Relaxed structures: Pm-3m YPd3(110) on Pm-3m ScPd3(110)

1 cell of YPd3(110) on 1 of ScPd3(110), with [001] along [001]; the film is strained by −2.9% and −2.9% in the plane and +3.0% along its normal. The learned potential PET-MAD placed the film on the substrate, for up to three pairs of terminations. DFT then relaxed up to 6 Å on each side of the interface, with the rest of the substrate held and the rest of the film rigid, and the same atoms of each slab alone.

The interface (27 Pd, 5 Sc and 4 Y atoms), relaxed in r2SCAN+rVV10:
36
Lattice="3.9657 0 0 0 5.6084 0 0 0 38.4" pbc="T T F"
Pd 1.984 1.388 7.143
Pd 1.986 4.224 7.141
Sc 0.004 0.005 8.418
Pd 0.003 2.809 8.475
Pd 1.985 1.402 9.864
Pd 1.984 4.211 9.865
Pd 0.001 0.003 11.246
Sc 0.003 2.806 11.218
Pd 1.983 1.402 12.619
Pd 1.983 4.206 12.619
Sc 0 0 14.022
Pd 0 2.804 14.022
Pd 1.983 1.401 15.406
Pd 1.983 4.208 15.406
Pd 0 0 16.799
Sc 0 2.804 16.803
Pd 1.983 1.399 18.19
Pd 1.983 4.209 18.19
Sc 0 0 19.592
Pd 0 2.804 19.562
Pd 1.983 1.37 20.976
Pd 1.983 4.238 20.976
Pd 0 5.608 22.433
Y 0 2.803 22.461
Pd 1.983 1.4 23.927
Pd 1.983 4.207 23.927
Pd 0 2.803 25.415
Y 0 5.607 25.402
Pd 1.983 1.399 26.883
Pd 1.983 4.207 26.884
Y 3.965 2.804 28.344
Pd 0.001 0.001 28.402
Pd 1.983 1.387 29.886
Pd 1.985 4.22 29.886
Pd 0.001 2.803 31.209
Y 0.001 0.004 31.286

The strained slab of Pm-3m YPd3(110) alone (12 Pd and 4 Y atoms), relaxed in r2SCAN+rVV10:
16
Lattice="3.9657 0 0 0 5.6084 0 0 0 24" pbc="T T F"
Pd 1.984 1.364 6.915
Pd 1.983 4.236 6.915
Y 0.001 2.8 8.245
Pd 0.001 5.604 8.282
Pd 1.984 1.402 9.756
Pd 1.983 4.198 9.756
Pd 0.001 2.8 11.229
Y 0.001 5.604 11.212
Pd 1.984 1.396 12.691
Pd 1.983 4.203 12.692
Y 0 2.8 14.152
Pd 0.002 5.606 14.21
Pd 1.984 1.383 15.694
Pd 1.985 4.216 15.694
Pd 0.002 2.8 17.017
Y 0.001 0 17.094

The interface (27 Pd, 5 Sc and 4 Y atoms), relaxed in r2SCAN+rVV10:
36
Lattice="3.9657 0 0 0 5.6084 0 0 0 38.4" pbc="T T F"
Pd 1.984 4.182 6.533
Pd 0.002 2.769 7.836
Sc 0.005 5.601 7.775
Pd 1.984 1.384 9.104
Pd 1.985 4.202 9.187
Pd 0.001 0.025 10.543
Sc 0.002 2.805 10.55
Pd 1.983 1.402 11.938
Pd 1.983 4.206 11.938
Sc 0 0 13.34
Pd 0 2.804 13.34
Pd 1.981 1.401 14.721
Pd 1.98 4.206 14.722
Pd 3.964 0.001 16.115
Sc 3.963 2.804 16.115
Pd 1.981 1.401 17.503
Pd 1.98 4.208 17.504
Pd 3.964 2.804 18.87
Sc 3.964 5.607 18.897
Pd 1.979 1.372 20.285
Pd 1.98 4.233 20.287
Pd 3.963 5.606 21.734
Y 3.962 2.8 21.753
Pd 1.98 1.397 23.226
Pd 1.98 4.202 23.228
Pd 3.962 2.799 24.694
Y 3.964 5.603 24.7
Pd 1.979 1.395 26.172
Pd 1.979 4.199 26.172
Y 3.963 2.803 27.622
Pd 3.963 5.608 27.681
Pd 1.98 1.361 29.126
Pd 1.979 4.219 29.128
Pd 3.963 2.742 30.454
Y 3.963 5.608 30.742
Pd 1.98 3.858 31.867

The strained slab of Pm-3m YPd3(110) alone (12 Pd and 4 Y atoms), relaxed in r2SCAN+rVV10:
16
Lattice="3.9657 0 0 0 5.6084 0 0 0 25.6" pbc="T T F"
Pd 1.979 1.158 7.135
Y 3.962 2.862 8.278
Pd 3.962 5.585 8.487
Pd 1.979 1.417 9.837
Pd 1.979 4.187 9.839
Pd 3.962 2.803 11.288
Y 3.962 0.001 11.364
Pd 1.979 1.395 12.8
Pd 1.979 4.199 12.8
Y 3.963 2.803 14.25
Pd 3.963 5.608 14.309
Pd 1.98 1.361 15.755
Pd 1.979 4.219 15.756
Pd 3.963 2.742 17.083
Y 3.963 5.608 17.37
Pd 1.98 3.858 18.495

The interface (27 Pd, 5 Sc and 4 Y atoms), relaxed in r2SCAN+rVV10:
36
Lattice="3.9657 0 0 0 5.6084 0 0 0 38.4" pbc="T T F"
Pd 0.001 0.001 7.144
Sc 0.003 2.81 7.225
Pd 1.984 1.414 8.379
Pd 1.983 4.198 8.379
Pd 0 2.808 9.838
Sc 3.965 0.002 9.852
Pd 1.982 1.4 11.235
Pd 1.983 4.21 11.236
Pd 0 0 12.628
Sc 0 2.804 12.628
Pd 1.983 1.402 14.03
Pd 1.983 4.206 14.03
Pd 0 2.804 15.417
Sc 0.002 5.606 15.418
Pd 1.981 1.401 16.809
Pd 1.982 4.203 16.809
Sc 0.001 2.8 18.199
Pd 3.965 5.607 18.175
Pd 1.979 1.425 19.59
Pd 1.979 4.172 19.589
Pd 3.963 2.8 21.036
Y 3.963 5.601 21.06
Pd 1.98 1.396 22.529
Pd 1.98 4.199 22.532
Y 3.962 2.794 23.998
Pd 3.963 5.601 24.001
Pd 1.98 1.388 25.475
Pd 1.978 4.197 25.472
Pd 3.961 2.792 26.924
Y 3.962 5.595 26.966
Pd 1.98 1.399 28.398
Pd 1.978 4.186 28.399
Y 3.962 2.792 29.918
Pd 3.963 5.598 29.866
Pd 1.98 1.353 31.256
Pd 1.978 4.23 31.255

The strained slab of Pm-3m YPd3(110) alone (12 Pd and 4 Y atoms), relaxed in r2SCAN+rVV10:
16
Lattice="3.9657 0 0 0 5.6084 0 0 0 24" pbc="T T F"
Y 3.962 5.597 6.945
Pd 3.962 2.793 6.968
Pd 1.979 1.387 8.285
Pd 1.979 4.199 8.286
Pd 3.962 5.597 9.789
Y 3.962 2.792 9.868
Pd 1.979 1.381 11.297
Pd 1.979 4.203 11.297
Pd 3.961 2.792 12.759
Y 3.962 5.595 12.801
Pd 1.98 1.399 14.233
Pd 1.978 4.186 14.235
Pd 3.963 5.598 15.701
Y 3.962 2.792 15.753
Pd 1.98 1.353 17.092
Pd 1.978 4.23 17.09
